Relaxed surfaces of VNi5 (P2/m)

Miller indices refer to the conventional cell with roughly a = 4.3 Å, b = 2.5 Å, c = 6.1 Å, beta = 90.0°. A slab's termination, or an adsorbate's site, needn't be the most stable one. Unless it was free, the lattice is the bulk crystal's, which may come from another functional.

A (001) slab with CO added as an adsorbate (CNi20OV4, net moment 5.3 μB), relaxed in r2SCAN with the first 16 atoms held:
26
Lattice="-4.9423 0 0 -2.4712 -4.3215 0 0 0 24.7459" pbc="T T F"
Ni -6.178 -3.558 6.079
Ni -3.707 -3.558 6.079
Ni -4.942 -1.374 6.117
Ni -2.471 -1.374 6.117
V -4.942 -4.319 8.06
V -2.471 -4.319 8.06
Ni -3.707 -2.153 8.102
Ni -1.236 -2.153 8.102
Ni -4.942 -2.946 10.077
Ni -2.471 -2.946 10.077
Ni -3.707 -0.782 10.136
Ni -1.236 -0.782 10.136
Ni -6.178 -3.666 12.11
Ni -3.707 -3.666 12.11
Ni -4.942 -1.502 12.169
Ni -2.471 -1.502 12.169
Ni -3.707 -2.29 14.12
Ni -6.178 -2.29 14.156
V -4.935 -0.13 14.176
V -2.479 -0.13 14.176
Ni -3.707 -0.846 16.133
Ni -4.943 -3.029 16.173
Ni -2.471 -3.029 16.173
Ni -1.236 -0.874 16.211
C -3.707 -3.734 17.478
O -3.707 -3.713 18.656

A (001) slab with CO added as an adsorbate (CNi20OV4, net moment 6.6 μB), relaxed in r2SCAN with the first 16 atoms held:
26
Lattice="-4.9423 0 0 -2.4712 -4.3215 0 0 0 24.7459" pbc="T T F"
Ni -6.178 -3.558 6.079
Ni -3.707 -3.558 6.079
Ni -4.942 -1.374 6.117
Ni -2.471 -1.374 6.117
V -4.942 -4.319 8.06
V -2.471 -4.319 8.06
Ni -3.707 -2.153 8.102
Ni -1.236 -2.153 8.102
Ni -4.942 -2.946 10.077
Ni -2.471 -2.946 10.077
Ni -3.707 -0.782 10.136
Ni -1.236 -0.782 10.136
Ni -6.178 -3.666 12.11
Ni -3.707 -3.666 12.11
Ni -4.942 -1.502 12.169
Ni -2.471 -1.502 12.169
Ni -6.19 -2.277 14.142
Ni -3.694 -2.277 14.141
V -4.942 -0.137 14.19
V -2.471 -0.101 14.166
Ni -4.942 -3.089 16.084
Ni -2.471 -3.084 16.175
Ni -3.713 -0.926 16.22
Ni -1.228 -0.926 16.22
C -4.941 -0.115 17.495
O -4.935 -0.16 18.672
